Relaxed point defects in AlNSiC (Pmn21)

Each is one defect in a periodic cell, named by the atoms that it adds and removes. Nearby atoms may have rearranged, and its site needn't be the most stable one. Unless it was free, the lattice is the bulk crystal's, which may come from another functional.

One N vacancy (Al16C16N15Si16, charge -3), loosely relaxed in r2SCAN:
63
Lattice="-6.1737 5.3464 5.0368 -6.1737 5.3464 -5.0368 -6.1737 -5.3464 5.0368" pbc="T T T"
Al -7.563 4.861 -2.461
Si -9.202 7.541 -2.539
C -9.273 2.267 -0.675
C -6.176 2.304 -0.676
C -3.075 2.296 -0.671
C -9.244 7.633 -0.668
N -10.825 4.857 -0.57
N -7.83 4.795 -0.45
Al -9.318 0.431 0.048
Al -3.038 0.446 0.044
Al -6.18 0.453 0.039
Si -10.8 3.119 -0.016
Si -7.741 3.098 -0.001
Si -4.619 3.133 -0.038
Al -12.351 5.794 0.049
Si -10.8 8.478 -0.032
Al -12.315 0.396 0.109
Al -9.293 5.793 0.066
C -13.803 2.971 1.849
C -4.598 3.007 1.832
C -10.712 3.194 1.827
C -13.937 8.341 1.821
C -10.817 8.461 1.832
C -7.685 3.023 1.855
N -9.282 0.514 1.956
N -6.167 0.482 1.969
N -3.043 0.47 1.971
N -12.341 5.865 1.977
N -9.259 5.915 1.981
Al -11.217 -0.181 2.457
Si -9.266 2.232 2.481
Si -6.149 2.217 2.494
Al -7.709 4.91 2.497
Si -12.353 7.643 2.486
Si -9.279 7.643 2.497
Al -4.601 -0.459 2.554
Al -7.761 -0.432 2.562
Si -12.144 2.128 2.552
Al -13.867 4.86 2.553
Al -10.782 4.958 2.579
C -6.162 -3.062 4.328
C -9.27 2.294 4.354
C -6.171 2.285 4.36
C -12.341 2.407 4.433
N -16.943 4.802 4.363
N -7.736 4.824 4.403
N -10.779 -0.513 4.516
N -7.71 -0.507 4.498
N -13.909 4.871 4.481
N -10.785 4.879 4.508
Al -12.381 0.449 4.868
Si -7.685 -2.263 5.017
Si -13.885 3.146 5.031
Si -10.799 3.136 5.039
Si -7.726 3.121 5.001
Al -9.276 0.437 5.053
N -12.352 0.505 6.921
C -10.786 3.045 6.896
C -13.899 3.081 6.892
N -9.249 0.462 6.984
Al -10.817 -0.466 7.514
Si -12.348 2.218 7.505
Si -9.259 2.197 7.531

One N vacancy (Al16C16N15Si16, charge -1), relaxed in r2SCAN:
63
Lattice="-6.1737 5.3464 5.0368 -6.1737 5.3464 -5.0368 -6.1737 -5.3464 5.0368" pbc="T T T"
Al -7.552 5.007 -2.569
C -9.261 2.294 -0.672
C -6.171 2.29 -0.689
C -3.081 2.294 -0.672
C -9.246 7.637 -0.671
N -7.708 4.847 -0.581
N -10.804 4.832 -0.542
Al -12.343 0.327 0.022
Al -6.171 0.448 0.038
Al -9.286 0.451 0.023
Al -3.056 0.451 0.022
Si -10.82 3.082 -0.012
Si -7.712 3.12 -0.049
Si -4.63 3.121 -0.049
Al -12.345 5.787 0.038
Al -9.249 5.786 0.019
Si -10.798 8.461 -0.039
C -7.719 3.042 1.822
C -4.624 3.043 1.821
C -13.881 8.418 1.837
C -10.807 8.416 1.835
C -13.863 3.023 1.86
C -10.828 3.02 1.862
N -9.272 5.851 1.947
N -9.301 0.506 1.955
N -6.171 0.492 1.969
N -3.041 0.507 1.955
N -12.345 5.845 1.967
Al -10.963 -0.343 2.463
Si -9.27 2.232 2.494
Si -6.171 2.234 2.48
Si -3.072 2.233 2.494
Al -7.715 4.9 2.501
Si -12.345 7.59 2.478
Si -9.271 7.591 2.5
Al -7.745 -0.444 2.568
Al -4.597 -0.444 2.569
Al -13.885 4.89 2.56
Al -10.806 4.889 2.56
Si -12.347 2.197 2.691
C -6.171 2.285 4.349
C -6.171 -3.1 4.359
C -9.269 2.291 4.366
N -16.93 4.807 4.389
N -7.758 4.808 4.39
N -10.808 -0.499 4.453
N -7.712 -0.515 4.494
C -12.345 2.431 4.516
N -13.905 4.872 4.49
N -10.785 4.871 4.49
Si -7.696 -2.264 5.024
Al -12.345 0.503 4.99
Si -7.717 3.115 4.998
Al -9.267 0.44 5.055
Si -13.904 3.16 5.065
Si -10.785 3.16 5.065
C -13.906 3.066 6.916
C -10.784 3.066 6.916
N -12.345 0.507 6.956
N -9.245 0.506 6.983
Al -10.8 -0.447 7.537
Si -12.345 2.224 7.526
Si -9.244 2.246 7.537

One N vacancy (Al16C16N15Si16, charge -2, atomic moments summing to 0.4 μB), relaxed in r2SCAN:
63
Lattice="-6.1737 5.3464 5.0368 -6.1737 5.3464 -5.0368 -6.1737 -5.3464 5.0368" pbc="T T T"
Al -7.561 4.887 -2.54
Si -9.217 7.557 -2.541
C -9.263 2.283 -0.674
C -6.171 2.297 -0.686
C -3.077 2.294 -0.672
C -9.246 7.64 -0.671
N -10.812 4.847 -0.562
N -7.759 4.832 -0.532
Al -9.306 0.442 0.037
Al -3.047 0.448 0.035
Al -6.178 0.452 0.038
Si -10.805 3.106 -0.016
Si -7.72 3.115 -0.032
Si -4.623 3.126 -0.041
Al -12.346 5.79 0.043
Al -9.267 5.794 0.036
Si -10.802 8.472 -0.031
Al -12.351 0.361 0.075
C -7.698 3.037 1.832
C -4.606 3.021 1.83
C -10.752 3.135 1.84
C -13.92 8.352 1.819
C -10.814 8.451 1.837
C -13.818 2.986 1.861
N -9.309 0.513 1.957
N -6.174 0.486 1.969
N -3.034 0.482 1.967
N -12.341 5.855 1.971
N -9.261 5.89 1.958
Al -11.12 -0.233 2.477
Si -9.265 2.238 2.483
Si -6.159 2.225 2.485
Al -7.715 4.906 2.5
Si -12.347 7.617 2.478
Si -9.276 7.624 2.497
Al -4.6 -0.451 2.558
Al -7.765 -0.435 2.565
Si -12.206 2.162 2.614
Al -13.872 4.87 2.557
Al -10.787 4.935 2.57
C -6.163 -3.08 4.348
C -9.274 2.288 4.356
C -6.17 2.284 4.352
N -16.949 4.811 4.387
N -7.755 4.81 4.392
N -10.792 -0.508 4.5
N -7.71 -0.513 4.498
C -12.347 2.414 4.47
N -13.909 4.874 4.486
N -10.786 4.875 4.502
Si -7.689 -2.267 5.025
Al -12.352 0.479 4.953
Si -10.795 3.145 5.05
Si -7.726 3.11 4.993
Si -13.895 3.155 5.046
Al -9.271 0.435 5.058
N -12.349 0.506 6.946
C -13.901 3.077 6.903
C -10.787 3.053 6.905
N -9.251 0.474 6.989
Al -10.812 -0.461 7.534
Si -12.348 2.224 7.519
Si -9.257 2.21 7.533

One C vacancy (Al16C15N16Si16, charge +4), loosely relaxed in r2SCAN:
63
Lattice="-6.1737 5.3464 5.0368 -6.1737 5.3464 -5.0368 -6.1737 -5.3464 5.0368" pbc="T T T"
Al -7.727 4.904 -2.491
C -9.268 2.305 -0.69
C -6.173 2.289 -0.679
C -3.078 2.305 -0.693
C -9.264 7.623 -0.696
N -7.727 4.846 -0.567
N -10.8 4.858 -0.561
Si -10.78 3.154 -0.074
Al -9.296 0.493 0.044
Al -3.05 0.493 0.043
Si -7.724 3.079 -0.033
Si -4.621 3.079 -0.033
Al -12.346 5.798 0.042
Al -9.262 5.784 0.05
Si -10.845 8.461 -0.013
Al -6.173 0.459 0.059
C -13.908 3.069 1.833
C -10.785 3.068 1.833
C -7.716 3.06 1.831
C -4.629 3.06 1.831
C -13.89 8.404 1.839
C -10.806 8.404 1.84
N -12.346 0.5 1.939
Si -12.347 2.217 1.923
N -9.26 0.513 1.961
N -6.173 0.508 1.961
N -3.086 0.512 1.96
N -12.347 5.849 1.97
N -9.267 5.844 1.967
Al -10.793 -0.443 2.546
Si -9.247 2.234 2.47
Si -6.172 2.239 2.481
Si -3.098 2.232 2.468
Al -13.879 4.912 2.539
Al -10.815 4.911 2.538
Si -15.399 7.551 2.494
Si -12.348 7.578 2.493
Si -9.295 7.552 2.49
Al -7.709 -0.398 2.568
Al -4.638 -0.399 2.567
Al -7.754 4.884 2.577
C -9.256 2.276 4.343
C -6.172 2.284 4.345
C -6.174 -3.047 4.383
N -10.794 -0.5 4.47
N -7.719 -0.488 4.477
N -16.965 4.833 4.485
N -13.891 4.84 4.484
N -10.803 4.84 4.482
N -7.729 4.834 4.484
Al -6.173 -4.955 4.997
Si -7.741 -2.193 4.963
Si -7.674 3.115 5.023
Al -9.259 0.436 5.087
Si -14.225 3.295 5.146
Si -10.471 3.295 5.145
Al -12.348 0.045 5.245
C -13.886 3.052 6.883
C -10.806 3.051 6.881
N -12.347 0.501 7.031
N -9.253 0.497 7.004
Si -12.346 2.224 7.525
Al -10.766 -0.463 7.614

One C vacancy (Al16C15N16Si16, charge -4), loosely relaxed in r2SCAN:
63
Lattice="-6.1737 5.3464 5.0368 -6.1737 5.3464 -5.0368 -6.1737 -5.3464 5.0368" pbc="T T T"
Al -7.684 4.925 -2.481
C -9.264 2.279 -0.676
C -6.173 2.271 -0.681
C -3.081 2.28 -0.675
C -9.284 7.67 -0.685
N -7.715 4.8 -0.572
N -10.794 4.869 -0.552
Al -9.249 0.428 0.027
Al -6.174 0.39 0.01
Al -3.096 0.428 0.027
Si -10.804 3.119 -0.014
Si -7.71 3.108 -0.04
Si -4.636 3.11 -0.041
Al -12.347 5.799 0.03
Al -9.194 5.827 0.015
Si -10.789 8.47 -0.036
C -7.712 3.046 1.831
C -4.634 3.046 1.83
C -13.896 3.062 1.833
C -10.798 3.06 1.831
C -13.889 8.401 1.838
C -10.804 8.401 1.837
N -12.347 0.435 1.859
N -9.271 0.509 1.959
N -6.173 0.502 1.966
N -3.076 0.51 1.96
N -12.347 5.849 1.951
N -9.255 5.854 1.95
Al -7.734 -0.45 2.549
Al -4.612 -0.449 2.549
Si -6.173 2.234 2.488
Si -9.274 2.25 2.502
Si -3.072 2.251 2.503
Al -7.707 4.905 2.529
Si -12.346 7.579 2.488
Si -9.246 7.594 2.49
Al -10.836 -0.421 2.555
Al -13.891 4.879 2.578
Al -10.803 4.878 2.577
Si -12.345 2.205 2.781
C -6.174 -3.03 4.35
C -9.236 2.325 4.351
C -6.174 2.303 4.359
N -10.805 -0.545 4.464
N -7.727 -0.477 4.484
N -16.973 4.848 4.46
N -7.721 4.848 4.461
N -13.908 4.884 4.469
N -10.785 4.888 4.466
Al -12.347 0.769 4.938
Al -6.173 -4.881 5.036
Si -7.715 -2.226 5.024
Si -13.664 2.901 4.959
Si -11.031 2.902 4.956
Si -7.731 3.124 5.001
Al -9.326 0.483 5.052
C -13.906 3.077 6.906
C -10.788 3.079 6.904
N -9.264 0.508 6.987
N -12.347 0.487 7.053
Si -12.346 2.237 7.497
Si -9.275 2.249 7.525
Al -10.813 -0.441 7.566

One C vacancy (Al16C15N16Si16, charge +2), loosely relaxed in r2SCAN:
63
Lattice="-6.1737 5.3464 5.0368 -6.1737 5.3464 -5.0368 -6.1737 -5.3464 5.0368" pbc="T T T"
Al -7.734 4.898 -2.485
C -9.253 2.296 -0.683
C -6.174 2.293 -0.682
C -3.094 2.297 -0.682
C -9.261 7.618 -0.693
N -10.806 4.841 -0.555
N -7.711 4.867 -0.562
Al -12.347 0.433 0.01
Al -9.267 0.453 0.033
Al -6.174 0.456 0.046
Al -3.08 0.453 0.034
Si -10.803 3.117 -0.049
Si -7.709 3.112 -0.028
Si -4.638 3.112 -0.028
Al -12.347 5.793 0.035
Al -9.267 5.78 0.041
Si -10.817 8.468 -0.02
C -7.716 3.061 1.836
C -4.628 3.062 1.836
C -13.891 8.407 1.838
C -10.803 8.406 1.839
C -13.897 3.056 1.851
C -10.797 3.056 1.852
N -12.347 0.506 1.982
N -9.253 0.501 1.955
N -6.173 0.507 1.961
N -3.093 0.501 1.956
N -9.264 5.847 1.964
N -12.347 5.851 1.962
Si -12.347 2.227 2.307
Si -9.243 2.225 2.474
Si -6.172 2.241 2.483
Si -3.102 2.225 2.476
Al -13.885 4.912 2.541
Al -10.809 4.912 2.541
Al -7.723 4.899 2.547
Si -12.347 7.583 2.489
Si -9.276 7.569 2.49
Al -10.786 -0.449 2.552
Al -7.708 -0.432 2.557
Al -4.638 -0.432 2.557
C -9.258 2.273 4.342
C -6.173 -3.059 4.359
C -6.173 2.285 4.351
N -10.808 -0.48 4.475
N -7.715 -0.505 4.481
N -16.975 4.843 4.478
N -13.874 4.825 4.472
N -10.821 4.826 4.472
N -7.719 4.843 4.477
Si -7.716 -2.23 4.988
Si -7.702 3.122 5.017
Al -12.346 0.404 5.087
Al -9.253 0.435 5.077
Si -14.005 3.165 5.05
Si -10.688 3.166 5.051
C -13.884 3.048 6.874
C -10.809 3.049 6.875
N -12.347 0.519 6.981
N -9.256 0.5 7
Si -12.346 2.229 7.53
Si -9.244 2.221 7.526
Al -10.797 -0.446 7.584

One C vacancy (Al16C15N16Si16, charge -2), loosely relaxed in r2SCAN:
63
Lattice="-6.1737 5.3464 5.0368 -6.1737 5.3464 -5.0368 -6.1737 -5.3464 5.0368" pbc="T T T"
Al -7.72 4.904 -2.477
C -9.285 2.262 -0.65
C -6.173 2.311 -0.687
C -3.094 2.324 -0.725
C -9.232 7.605 -0.723
N -7.752 4.768 -0.561
N -10.813 4.845 -0.535
Al -12.336 0.445 0.036
Al -9.211 0.395 0.02
Al -6.18 0.451 0.004
Al -3.075 0.488 0.027
Si -10.822 3.108 -0.003
Si -7.741 3.077 -0.025
Si -4.645 3.135 -0.046
Al -12.357 5.802 0.017
Al -9.236 5.807 0.017
Si -10.746 8.449 -0.049
C -13.971 3.112 1.743
C -4.653 3.055 1.823
C -13.887 8.398 1.845
C -10.788 8.408 1.823
N -3.079 0.509 1.942
C -7.747 3.041 1.851
C -10.853 3.06 1.87
N -12.341 5.86 1.936
N -12.37 0.507 1.956
N -9.272 0.497 1.963
N -6.163 0.512 1.953
N -9.248 5.844 1.951
Si -9.21 7.595 2.432
Al -7.706 -0.475 2.484
Al -10.827 -0.429 2.547
Si -9.311 2.23 2.504
Si -6.191 2.234 2.488
Si -3.102 2.25 2.487
Si -12.497 2.296 2.52
Si -15.427 7.582 2.52
Si -12.334 7.584 2.481
Al -4.62 -0.418 2.579
Al -13.896 4.913 2.573
Al -10.805 4.914 2.563
Al -7.722 4.889 2.572
C -6.18 -3.056 4.378
N -7.732 -0.47 4.434
C -9.354 2.313 4.373
C -6.192 2.306 4.356
N -13.846 4.936 4.419
N -10.843 -0.468 4.48
N -16.961 4.836 4.487
N -7.725 4.848 4.494
N -10.765 4.928 4.482
Si -13.288 2.7 4.824
Si -7.741 -2.203 4.957
Si -7.759 3.118 5.017
Al -12.442 0.454 5.138
Al -9.293 0.468 5.061
Si -10.936 3.206 5.108
C -13.82 3.025 6.837
N -9.273 0.517 6.986
C -10.768 3.088 6.964
N -12.333 0.452 7.088
Si -12.336 2.223 7.55
Al -10.787 -0.461 7.605

One C vacancy (Al16C15N16Si16, charge +3, atomic moments summing to 0.4 μB), loosely relaxed in r2SCAN:
63
Lattice="-6.1737 5.3464 5.0368 -6.1737 5.3464 -5.0368 -6.1737 -5.3464 5.0368" pbc="T T T"
Al -7.734 4.897 -2.486
C -9.257 2.303 -0.683
C -6.173 2.292 -0.68
C -3.089 2.303 -0.684
C -9.265 7.619 -0.694
N -10.804 4.848 -0.558
N -7.717 4.86 -0.563
Si -10.791 3.134 -0.066
Al -9.279 0.469 0.038
Al -3.067 0.469 0.038
Si -7.711 3.102 -0.027
Si -4.635 3.102 -0.027
Al -12.347 5.795 0.039
Al -9.265 5.78 0.046
Si -10.831 8.466 -0.016
Al -6.173 0.46 0.052
C -13.905 3.062 1.843
C -10.788 3.062 1.843
C -7.717 3.058 1.836
C -4.629 3.058 1.836
C -13.889 8.403 1.84
C -10.804 8.403 1.84
N -12.347 0.5 1.959
N -9.257 0.505 1.958
N -6.173 0.507 1.961
N -3.089 0.505 1.958
N -12.347 5.849 1.966
N -9.267 5.844 1.966
Si -12.347 2.22 2.086
Si -9.242 2.226 2.474
Si -6.173 2.239 2.483
Si -3.104 2.226 2.474
Al -13.881 4.913 2.543
Al -10.813 4.913 2.543
Si -12.347 7.58 2.492
Si -9.286 7.559 2.491
Al -10.787 -0.449 2.551
Al -7.708 -0.415 2.561
Al -4.638 -0.415 2.561
Al -7.737 4.89 2.559
C -9.254 2.272 4.343
C -6.173 2.284 4.35
C -6.173 -3.054 4.37
N -10.804 -0.487 4.474
N -7.716 -0.498 4.479
N -16.969 4.839 4.479
N -13.881 4.833 4.478
N -10.813 4.833 4.478
N -7.725 4.839 4.479
Al -6.173 -4.937 5.015
Si -7.729 -2.212 4.97
Si -7.689 3.119 5.021
Al -9.255 0.434 5.083
Si -14.107 3.224 5.099
Si -10.586 3.224 5.099
Al -12.347 0.276 5.152
C -13.886 3.05 6.887
C -10.808 3.049 6.887
N -12.347 0.509 7.009
N -9.253 0.497 7.003
Si -12.347 2.224 7.531
Si -9.233 2.212 7.528
Al -10.783 -0.457 7.595

One C vacancy (Al16C15N16Si16, charge -3, atomic moments summing to 0.4 μB), loosely relaxed in r2SCAN:
63
Lattice="-6.1737 5.3464 5.0368 -6.1737 5.3464 -5.0368 -6.1737 -5.3464 5.0368" pbc="T T T"
Al -7.689 4.918 -2.487
C -9.248 2.279 -0.665
C -6.173 2.268 -0.677
C -3.098 2.276 -0.665
C -9.313 7.663 -0.683
N -7.705 4.838 -0.578
N -10.796 4.859 -0.537
Al -9.247 0.419 0.028
Al -6.173 0.392 0.027
Al -3.101 0.417 0.027
Si -10.803 3.11 -0.011
Si -7.7 3.131 -0.038
Si -4.645 3.129 -0.038
Al -12.347 5.796 0.042
Al -9.21 5.82 0.021
Si -10.807 8.472 -0.036
N -12.348 0.41 1.814
C -13.883 3.038 1.845
C -10.81 3.037 1.846
C -7.711 3.057 1.831
C -4.635 3.057 1.831
C -13.885 8.401 1.837
C -10.808 8.401 1.837
N -9.265 0.508 1.958
N -6.174 0.502 1.974
N -3.082 0.507 1.958
N -12.347 5.843 1.965
N -9.267 5.852 1.957
Al -10.831 -0.428 2.55
Si -9.264 2.244 2.5
Si -6.173 2.24 2.489
Si -3.082 2.244 2.5
Al -7.701 4.922 2.506
Si -12.347 7.578 2.492
Si -9.263 7.591 2.503
Al -7.735 -0.442 2.569
Al -4.612 -0.442 2.569
Si -12.346 2.112 2.647
Al -13.887 4.868 2.571
Al -10.808 4.867 2.571
C -6.173 -3.032 4.353
C -9.204 2.318 4.353
C -6.172 2.295 4.36
N -16.971 4.847 4.442
N -7.723 4.847 4.442
N -10.813 -0.512 4.458
N -7.725 -0.488 4.499
N -13.893 4.829 4.481
N -10.803 4.826 4.479
Al -12.342 0.886 4.873
Al -6.174 -4.894 4.999
Si -7.718 -2.236 5.026
Si -10.896 2.941 5.018
Si -13.796 2.95 5.016
Si -7.711 3.126 5
Al -9.311 0.475 5.057
C -13.922 3.084 6.929
C -10.772 3.085 6.93
N -12.347 0.533 7.006
N -9.253 0.506 6.994
Al -10.82 -0.425 7.543
Si -9.257 2.246 7.54
Si -12.347 2.254 7.511

One C vacancy (Al16C15N16Si16, charge -1, atomic moments summing to 0.5 μB), loosely relaxed in r2SCAN:
63
Lattice="-6.1737 5.3464 5.0368 -6.1737 5.3464 -5.0368 -6.1737 -5.3464 5.0368" pbc="T T T"
Al -7.708 4.892 -2.51
C -9.244 2.281 -0.663
C -6.174 2.296 -0.679
C -3.101 2.308 -0.656
C -9.275 7.642 -0.672
N -7.713 4.864 -0.582
N -10.805 4.843 -0.529
Al -9.241 0.419 0.026
Al -6.172 0.442 0.044
Al -3.086 0.452 0.028
Si -10.808 3.096 -0.009
Si -7.704 3.138 -0.033
Si -4.65 3.153 -0.028
Al -9.248 5.8 0.031
Si -10.803 8.468 -0.038
Al -12.348 5.796 0.053
N -12.344 0.356 1.778
C -7.716 3.061 1.835
C -4.629 3.062 1.837
C -13.893 8.389 1.83
C -10.801 8.392 1.834
C -13.854 3.01 1.873
C -10.828 3.018 1.862
N -9.258 0.502 1.959
N -6.172 0.506 1.979
N -3.085 0.504 1.958
N -12.345 5.842 1.976
N -9.271 5.85 1.963
Al -10.815 -0.45 2.535
Si -12.334 2.011 2.532
Si -9.27 2.236 2.495
Si -6.173 2.246 2.489
Si -3.075 2.235 2.503
Al -7.701 4.927 2.489
Si -15.419 7.577 2.509
Si -12.346 7.581 2.489
Si -9.272 7.586 2.515
Al -7.728 -0.428 2.585
Al -4.617 -0.43 2.584
Al -13.874 4.86 2.566
Al -10.81 4.872 2.557
C -6.172 -3.056 4.354
C -9.267 2.299 4.364
C -6.179 2.292 4.36
N -16.956 4.839 4.422
N -7.733 4.844 4.422
N -10.834 -0.453 4.463
N -7.718 -0.496 4.513
N -13.857 4.804 4.491
N -10.802 4.86 4.486
Al -12.403 0.78 4.829
Al -6.168 -4.931 4.971
Si -7.706 -2.242 5.033
Si -7.726 3.122 4.999
Al -9.281 0.456 5.071
Si -13.847 3.04 5.102
Si -10.832 3.133 5.071
N -12.345 0.565 6.92
C -10.774 3.083 6.935
N -9.243 0.496 7.001
C -13.919 3.086 6.956
Al -10.816 -0.42 7.524
Si -12.347 2.254 7.524

One Al vacancy (Al15C16N16Si16, charge -3), relaxed in r2SCAN:
63
Lattice="-6.1737 5.3464 5.0368 -6.1737 5.3464 -5.0368 -6.1737 -5.3464 5.0368" pbc="T T T"
Al -7.687 4.911 -2.522
C -9.26 2.288 -0.684
C -6.173 2.285 -0.686
C -3.085 2.288 -0.684
C -9.235 7.599 -0.684
N -7.733 4.815 -0.552
N -10.779 4.866 -0.547
Si -10.791 8.487 -0.059
Al -9.315 0.43 0.014
Al -6.173 0.44 0.033
Al -3.031 0.43 0.013
Si -10.837 3.086 -0.045
Si -7.723 3.105 -0.03
Si -4.623 3.105 -0.031
Al -12.347 5.784 0.022
Al -9.241 5.782 0.038
C -7.713 3.043 1.832
C -4.632 3.042 1.832
C -13.889 3.056 1.836
C -10.803 3.057 1.836
C -13.89 8.39 1.828
C -10.803 8.39 1.828
N -9.257 0.497 1.951
N -6.173 0.488 1.965
N -3.089 0.497 1.95
N -12.347 5.841 1.958
N -9.256 5.852 1.953
N -12.346 0.51 2.233
Al -10.833 -0.436 2.515
Si -12.346 2.201 2.497
Si -9.267 2.225 2.487
Si -6.173 2.23 2.493
Si -3.078 2.225 2.488
Si -12.347 7.583 2.475
Si -9.261 7.579 2.484
Al -7.725 -0.457 2.564
Al -4.621 -0.457 2.564
Al -13.904 4.896 2.555
Al -10.789 4.896 2.555
Al -7.69 4.912 2.598
C -6.173 -2.895 4.286
C -12.346 2.345 4.379
C -9.284 2.253 4.352
C -6.173 2.279 4.354
N -16.827 4.745 4.409
N -7.865 4.746 4.409
N -10.787 -0.531 4.485
N -7.741 -0.48 4.489
N -13.879 4.859 4.479
N -10.814 4.859 4.48
Si -7.682 -2.26 4.992
Al -12.347 0.451 4.994
Si -13.895 3.123 5.005
Si -10.798 3.123 5.005
Si -7.728 3.142 4.978
Al -9.279 0.437 5.075
C -13.907 3.06 6.862
C -10.786 3.06 6.862
N -12.346 0.512 6.955
N -9.264 0.506 6.99
Si -12.346 2.244 7.548
Si -9.258 2.233 7.521
Al -10.83 -0.436 7.635

One Si vacancy (Al16C16N16Si15, charge -4), relaxed in r2SCAN:
63
Lattice="-6.1737 5.3464 5.0368 -6.1737 5.3464 -5.0368 -6.1737 -5.3464 5.0368" pbc="T T T"
Al -7.682 4.923 -2.503
C -9.252 2.274 -0.69
C -6.172 2.291 -0.681
C -3.093 2.274 -0.689
C -9.261 7.631 -0.676
N -10.815 4.87 -0.59
N -7.729 4.826 -0.546
Al -9.265 0.444 0.034
Al -6.173 0.432 0.021
Al -3.079 0.444 0.034
Si -10.788 3.119 0.021
Si -7.726 3.103 -0.015
Si -4.619 3.103 -0.014
Al -12.347 5.782 0.036
Al -9.268 5.778 0.045
Si -10.793 8.46 -0.022
Al -12.346 0.467 0.102
C -14.084 3.192 1.765
C -10.607 3.193 1.763
C -13.909 8.38 1.843
C -10.785 8.379 1.843
N -12.345 0.239 1.879
N -6.173 0.491 1.95
C -7.679 3.024 1.851
C -4.664 3.024 1.852
N -9.256 0.503 1.957
N -3.089 0.503 1.958
N -12.346 5.863 1.963
N -9.242 5.875 1.967
Al -10.835 -0.424 2.534
Al -7.727 -0.442 2.546
Al -4.618 -0.442 2.547
Si -6.172 2.219 2.494
Si -9.293 2.27 2.47
Si -3.051 2.269 2.472
Al -13.885 4.863 2.548
Al -10.807 4.862 2.548
Al -7.72 4.883 2.54
Si -12.347 7.592 2.483
Si -9.255 7.585 2.498
C -6.173 -3.043 4.35
N -7.704 -0.476 4.446
C -9.257 2.284 4.359
C -6.174 2.289 4.367
N -10.79 -0.52 4.491
C -12.345 2.286 4.537
N -16.962 4.835 4.458
N -7.73 4.836 4.457
N -13.893 4.851 4.487
N -10.799 4.852 4.487
Al -12.346 0.48 5.033
Si -13.846 3.08 5.001
Si -10.844 3.08 5
Si -7.727 3.115 5.014
Si -7.73 -2.227 5.059
Al -9.251 0.432 5.081
C -13.912 3.078 6.898
C -10.779 3.079 6.896
N -12.347 0.478 7.009
N -9.277 0.526 7.004
Si -12.345 2.241 7.504
Si -9.264 2.237 7.534
Al -10.799 -0.464 7.578

One Si vacancy (Al16C16N16Si15, charge -3, atomic moments summing to 0.5 μB), loosely relaxed in r2SCAN:
63
Lattice="-6.1737 5.3464 5.0368 -6.1737 5.3464 -5.0368 -6.1737 -5.3464 5.0368" pbc="T T T"
Al -7.676 4.915 -2.503
C -9.253 2.279 -0.685
C -6.172 2.292 -0.682
C -3.092 2.278 -0.686
C -9.256 7.63 -0.675
N -7.728 4.829 -0.55
N -10.812 4.862 -0.58
Al -9.268 0.442 0.035
Al -6.173 0.438 0.026
Al -3.077 0.442 0.035
Si -10.8 3.115 -0.014
Si -7.721 3.109 -0.023
Si -4.622 3.109 -0.023
Al -12.346 5.787 0.036
Al -9.261 5.783 0.041
Si -10.792 8.46 -0.025
Al -12.346 0.451 0.101
C -7.701 3.038 1.844
C -4.647 3.038 1.845
C -14.064 3.185 1.764
C -10.626 3.184 1.764
C -13.907 8.378 1.841
C -10.785 8.377 1.84
N -12.345 0.259 1.884
N -9.26 0.499 1.96
N -6.173 0.496 1.954
N -3.085 0.5 1.961
N -12.346 5.861 1.962
N -9.246 5.864 1.966
Al -10.842 -0.433 2.534
Al -7.726 -0.443 2.547
Al -4.619 -0.442 2.549
Si -9.291 2.235 2.492
Si -6.173 2.223 2.495
Si -3.053 2.238 2.49
Al -7.715 4.892 2.544
Si -12.346 7.593 2.481
Si -9.256 7.582 2.494
Al -13.883 4.888 2.561
Al -10.81 4.889 2.562
C -6.173 -3.056 4.353
C -9.262 2.283 4.363
C -6.173 2.29 4.363
N -10.79 -0.518 4.486
N -7.706 -0.484 4.455
C -12.345 2.295 4.528
N -16.963 4.834 4.459
N -7.729 4.834 4.459
N -13.893 4.855 4.49
N -10.8 4.854 4.49
Si -7.72 -2.23 5.024
Al -12.345 0.482 5.025
Si -13.846 3.086 5.007
Si -10.845 3.086 5.009
Si -7.726 3.114 5.013
Al -9.257 0.435 5.079
C -13.91 3.075 6.9
C -10.781 3.076 6.902
N -12.346 0.481 7.005
N -9.273 0.519 7.004
Si -12.346 2.235 7.498
Si -9.262 2.237 7.532
Al -10.803 -0.455 7.581

One interstitial N atom (Al16C16N17Si16, charge +1), loosely relaxed in r2SCAN:
65
Lattice="-6.1737 5.3464 5.0368 -6.1737 5.3464 -5.0368 -6.1737 -5.3464 5.0368" pbc="T T T"
Al -7.716 4.934 -2.584
C -9.254 2.282 -0.69
C -6.176 2.283 -0.69
C -3.093 2.285 -0.669
N -7.716 4.947 -0.713
C -9.263 7.645 -0.677
N -10.78 4.817 -0.522
Si -7.715 3.23 -0.288
Al -12.32 0.444 0.041
Al -3.111 0.443 0.042
Si -10.782 3.088 -0.017
Si -4.648 3.089 -0.017
Al -9.252 5.807 0.022
Si -10.791 8.458 -0.012
Al -9.246 0.436 0.069
Al -6.185 0.436 0.069
Al -12.34 5.742 0.066
C -7.717 3.512 1.54
C -13.888 3.037 1.848
C -13.889 8.377 1.84
C -10.822 8.366 1.843
N -12.331 0.501 1.946
N -3.101 0.501 1.946
N -7.714 2.234 1.935
C -10.737 3.008 1.857
C -4.692 3.008 1.857
N -9.334 0.349 2.009
N -6.096 0.35 2.01
N -12.346 5.802 1.979
N -9.285 5.876 1.959
Si -12.342 2.217 2.501
Si -3.088 2.217 2.501
Si -12.344 7.534 2.477
Si -9.278 7.593 2.499
Al -10.87 -0.527 2.589
Al -7.715 -0.513 2.576
Al -4.561 -0.527 2.589
Si -9.361 2.001 2.603
Si -6.069 2.001 2.603
Al -13.889 4.874 2.586
Al -10.787 4.874 2.566
Al -7.717 5.114 2.634
C -6.165 -3.061 4.369
C -12.341 2.299 4.36
C -9.272 2.256 4.401
C -6.159 2.257 4.401
N -10.825 -0.528 4.515
N -7.715 -0.524 4.497
N -16.974 4.832 4.485
N -13.889 4.834 4.513
N -10.804 4.832 4.486
N -7.715 4.837 4.509
Si -7.716 -2.253 5.021
Si -13.889 3.102 5.022
Si -10.813 3.111 5.025
Si -7.716 3.085 5.01
Al -9.264 0.395 5.104
Al -12.353 0.461 5.059
C -13.889 3.018 6.886
C -10.783 3.019 6.879
N -12.321 0.529 6.996
N -9.258 0.456 7.017
Si -12.327 2.247 7.537
Si -9.261 2.188 7.514
Al -10.819 -0.473 7.603
